Relaxed crystal structures

ZnTiTa2O8 (P2), relaxed in r2SCAN:
{"group": "P2", "cell": {"a": 4.678, "b": 5.67, "c": 4.995, "beta": 91.27}, "sites": [["Zn", "1a", 0, 0, 0], ["Ti", "1c", 0.5, 0.4748, 0], ["Ta", "1b", 0, 0.6351, 0.5], ["Ta", "1d", 0.5, 0.1279, 0.5], ["O", "2e", 0.2279, 0.9174, 0.3456], ["O", "2e", 0.2399, 0.6784, 0.8242], ["O", "2e", 0.265, 0.4255, 0.3259], ["O", "2e", 0.2899, 0.2039, 0.8188]]}
